Relaxed structures from a DFT study of imidazole adsorbed on amorphous SiO2 with 4.1 F per nm²

They can include metastable forms and reference structures, such as a clean host or a free molecule. Learned potentials proposed many of the starting structures, and made any amorphous part.

A slab (C3F6H10N2O54Si29), relaxed in r2SCAN+rVV10 with the first 34 atoms held:
104
Lattice="12.0481 0 0 -0.1842 12.0409 0 0 0 31" pbc="T T F"
H 6.495 8.504 5
H 1.397 2.37 5.221
H 5.891 4.253 5.189
H 11.44 11.547 5.236
O 0.269 11.591 5.618
O 0.771 2.226 5.933
O 8.161 3.645 6.092
H 10.633 4.226 6.212
Si 6.606 3.958 6.436
Si 6.571 8.685 6.449
Si 0.771 0.764 6.654
O 7.192 10.182 6.744
H 2.94 4.14 6.884
Si 9.444 3.98 7.027
O 5.941 2.668 7.147
O 7.549 7.546 7.092
O 5.076 8.57 7.086
O 2.237 0.405 7.21
O 6.488 5.182 7.481
O 9.145 0.083 7.704
O 11.695 0.874 7.784
O 9.067 5.368 7.81
O 3.884 10.753 7.875
O 9.703 2.679 7.951
Si 7.654 6.183 7.968
Si 7.948 10.878 8
Si 3.326 0.06 8.346
Si 10.2 1.178 8.301
Si 4.285 9.267 8.312
O 8.806 9.659 8.647
O 2.967 8.441 8.835
O 6.863 11.426 9.101
O 5.329 9.28 9.562
O 2.308 11.819 9.685
Si 3.022 4.339 8.306
O 3.144 5.934 8.398
Si 5.33 2.518 8.641
O 4.471 1.156 8.653
O 4.36 3.74 9.002
O 1.776 3.641 9.052
O 7.347 6.454 9.537
Si 2.929 6.996 9.579
O 6.518 2.621 9.742
O 10.319 1.133 9.914
Si 9.19 9.521 10.226
O 11.704 3.34 10.399
O 1.637 6.528 10.389
Si 1.277 3.345 10.57
O 4.231 7.055 10.573
O 10.642 10.113 10.558
O 8.999 3.254 10.675
O 9.049 8 10.726
Si 7.101 11.533 10.706
Si 10.434 2.476 10.839
Si 7.59 2.495 10.925
Si 5.012 8.432 10.94
Si 7.712 7.116 10.959
Si 1.981 0.314 11.11
O 7.928 0.922 11.094
O 1.913 1.927 11.089
O 8.126 10.371 11.094
O 0.31 11.847 11.428
O 6.458 7.986 11.534
O 1.768 4.436 11.611
O 5.839 11.4 11.719
O 4.051 9.284 11.926
Si 11.227 10.815 11.895
Si 1.576 6.081 12.016
O 8.088 6.01 12.079
O 2.8 11.695 12.203
H 3.959 4.074 12.279
O 10.673 2.099 12.384
O 7.02 2.947 12.388
O 1.601 7.748 12.38
O 11.819 9.667 12.834
O 10.098 11.594 12.766
O 0.201 5.782 12.915
Si 3.354 10.355 12.937
C 4.012 4.888 12.978
N 3.116 5.87 13.088
Si 10.178 1.009 13.448
Si 0.952 8.755 13.415
Si 5.875 11.477 13.355
Si 8.763 5.785 13.512
F 9.231 4.283 13.611
Si 7.265 2.097 13.757
O 6.135 0.961 13.863
O 8.691 1.397 13.941
N 4.988 5.08 13.864
O 9.999 6.736 13.863
O 2.186 9.721 13.863
F 7.132 10.692 13.883
O 4.539 10.822 13.938
H 5.792 4.482 13.995
C 3.56 6.704 14.099
Si 11.573 6.471 14.196
H 3.028 7.582 14.406
F 7.648 5.972 14.612
C 4.723 6.212 14.592
O 0.269 7.859 14.599
F 11.109 1.06 14.709
F 6.983 3.131 14.918
F 11.636 5.513 15.443
H 5.373 6.56 15.372

A slab (C3F6H10N2O54Si29), relaxed in r2SCAN+rVV10 with the first 34 atoms held:
104
Lattice="12.0481 0 0 -0.1842 12.0409 0 0 0 31" pbc="T T F"
H 6.495 8.504 5
H 1.397 2.37 5.221
H 5.891 4.253 5.189
H 11.44 11.547 5.236
O 0.269 11.591 5.618
O 0.771 2.226 5.933
O 8.161 3.645 6.092
H 10.633 4.226 6.212
Si 6.606 3.958 6.436
Si 6.571 8.685 6.449
Si 0.771 0.764 6.654
O 7.192 10.182 6.744
H 2.94 4.14 6.884
Si 9.444 3.98 7.027
O 5.941 2.668 7.147
O 7.549 7.546 7.092
O 5.076 8.57 7.086
O 2.237 0.405 7.21
O 6.488 5.182 7.481
O 9.145 0.083 7.704
O 11.695 0.874 7.784
O 9.067 5.368 7.81
O 3.884 10.753 7.875
O 9.703 2.679 7.951
Si 7.654 6.183 7.968
Si 7.948 10.878 8
Si 3.326 0.06 8.346
Si 10.2 1.178 8.301
Si 4.285 9.267 8.312
O 8.806 9.659 8.647
O 2.967 8.441 8.835
O 6.863 11.426 9.101
O 5.329 9.28 9.562
O 2.308 11.819 9.685
Si 3.016 4.331 8.308
O 3.088 5.924 8.456
Si 5.333 2.521 8.645
O 4.47 1.158 8.655
O 1.773 3.59 9.021
O 4.363 3.746 8.991
O 7.346 6.457 9.538
Si 2.899 7.014 9.614
O 6.516 2.626 9.753
O 10.303 1.103 9.911
Si 9.191 9.527 10.226
O 11.685 3.298 10.353
O 1.597 6.615 10.448
Si 1.252 3.321 10.532
O 10.646 10.109 10.549
O 4.204 7.074 10.608
O 9.006 3.248 10.673
O 9.045 8.007 10.73
Si 7.105 11.543 10.706
Si 10.424 2.445 10.831
Si 7.59 2.503 10.937
Si 5.013 8.444 10.943
Si 7.712 7.119 10.959
Si 1.989 0.316 11.11
O 7.934 0.928 11.089
O 1.901 1.928 11.101
O 8.132 10.381 11.096
O 0.325 11.836 11.427
O 6.455 7.986 11.537
O 1.682 4.45 11.551
O 5.848 11.422 11.729
Si 11.28 10.763 11.888
Si 1.559 6.058 12.045
O 4.086 9.305 11.959
O 8.087 6.02 12.086
O 2.815 11.713 12.207
O 10.689 2.051 12.368
O 7.065 2.961 12.408
O 1.826 7.663 12.543
O -0.103 9.564 12.709
O 0.104 5.873 12.837
O 10.179 11.522 12.819
Si 3.38 10.389 12.957
N 2.945 5.574 13.269
Si 10.208 0.963 13.444
Si 1.052 8.716 13.443
Si 5.898 11.516 13.363
H 2.49 3.494 13.542
Si 8.724 5.817 13.537
H 4.037 7.395 13.53
F 9.204 4.323 13.676
C 3.913 6.35 13.748
Si 7.309 2.117 13.775
C 3.147 4.307 13.787
O 6.158 0.994 13.883
O 8.716 1.351 13.915
O 9.947 6.778 13.915
O 2.225 9.75 13.895
F 7.147 10.712 13.886
O 4.56 10.866 13.955
Si 11.535 6.512 14.175
N 4.714 5.628 14.535
C 4.245 4.336 14.583
F 7.581 6.044 14.61
O 0.26 7.876 14.601
F 11.138 1.065 14.707
H 5.578 5.956 14.942
F 7.101 3.105 14.983
H 4.726 3.575 15.169
F 11.65 5.503 15.379

A slab (C3F6H10N2O54Si29), relaxed in r2SCAN+rVV10 with the first 34 atoms held:
104
Lattice="12.0481 0 0 -0.1842 12.0409 0 0 0 31" pbc="T T F"
H 6.495 8.504 5
H 1.397 2.37 5.221
H 5.891 4.253 5.189
H 11.44 11.547 5.236
O 0.269 11.591 5.618
O 0.771 2.226 5.933
O 8.161 3.645 6.092
H 10.633 4.226 6.212
Si 6.606 3.958 6.436
Si 6.571 8.685 6.449
Si 0.771 0.764 6.654
O 7.192 10.182 6.744
H 2.94 4.14 6.884
Si 9.444 3.98 7.027
O 5.941 2.668 7.147
O 7.549 7.546 7.092
O 5.076 8.57 7.086
O 2.237 0.405 7.21
O 6.488 5.182 7.481
O 9.145 0.083 7.704
O 11.695 0.874 7.784
O 9.067 5.368 7.81
O 3.884 10.753 7.875
O 9.703 2.679 7.951
Si 7.654 6.183 7.968
Si 7.948 10.878 8
Si 3.326 0.06 8.346
Si 10.2 1.178 8.301
Si 4.285 9.267 8.312
O 8.806 9.659 8.647
O 2.967 8.441 8.835
O 6.863 11.426 9.101
O 5.329 9.28 9.562
O 2.308 11.819 9.685
Si 3.012 4.327 8.309
O 3.072 5.92 8.465
Si 5.332 2.522 8.645
O 4.47 1.159 8.655
O 1.772 3.576 9.016
O 4.362 3.748 8.99
O 7.346 6.457 9.537
Si 2.895 7.017 9.619
O 6.515 2.627 9.754
O 10.302 1.1 9.91
Si 9.192 9.526 10.226
O 11.684 3.295 10.354
Si 1.251 3.317 10.529
O 1.594 6.633 10.462
O 10.647 10.108 10.546
O 4.205 7.073 10.607
O 9.007 3.246 10.676
O 9.045 8.006 10.73
Si 7.105 11.542 10.706
Si 10.424 2.441 10.832
Si 7.59 2.502 10.937
Si 5.013 8.443 10.943
Si 7.712 7.119 10.959
Si 1.991 0.315 11.112
O 7.933 0.927 11.089
O 1.9 1.927 11.104
O 8.134 10.381 11.096
O 0.328 11.832 11.428
O 1.683 4.453 11.538
O 6.455 7.986 11.537
O 5.85 11.419 11.73
Si 11.287 10.754 11.886
O 4.085 9.304 11.959
O 8.087 6.018 12.084
Si 1.565 6.054 12.053
O 2.819 11.713 12.207
O 10.691 2.041 12.367
O 7.067 2.957 12.41
O 1.852 7.648 12.572
O -0.089 9.547 12.691
O 0.109 5.871 12.842
O 10.189 11.51 12.824
Si 3.381 10.388 12.959
N 2.945 5.542 13.274
Si 10.213 0.953 13.444
Si 1.061 8.71 13.447
Si 5.901 11.512 13.365
H 2.443 3.472 13.55
Si 8.726 5.812 13.534
H 4.079 7.337 13.531
F 9.209 4.319 13.669
C 3.934 6.294 13.747
Si 7.314 2.111 13.776
C 3.121 4.27 13.789
O 6.162 0.989 13.885
O 8.719 1.342 13.912
O 9.947 6.775 13.913
O 2.224 9.754 13.898
F 7.149 10.707 13.886
O 4.563 10.864 13.956
Si 11.535 6.513 14.178
N 4.725 5.553 14.527
C 4.226 4.272 14.577
F 7.583 6.034 14.608
O 0.255 7.88 14.603
F 11.14 1.06 14.708
H 5.599 5.86 14.927
F 7.107 3.1 14.983
H 4.692 3.498 15.159
F 11.649 5.506 15.383
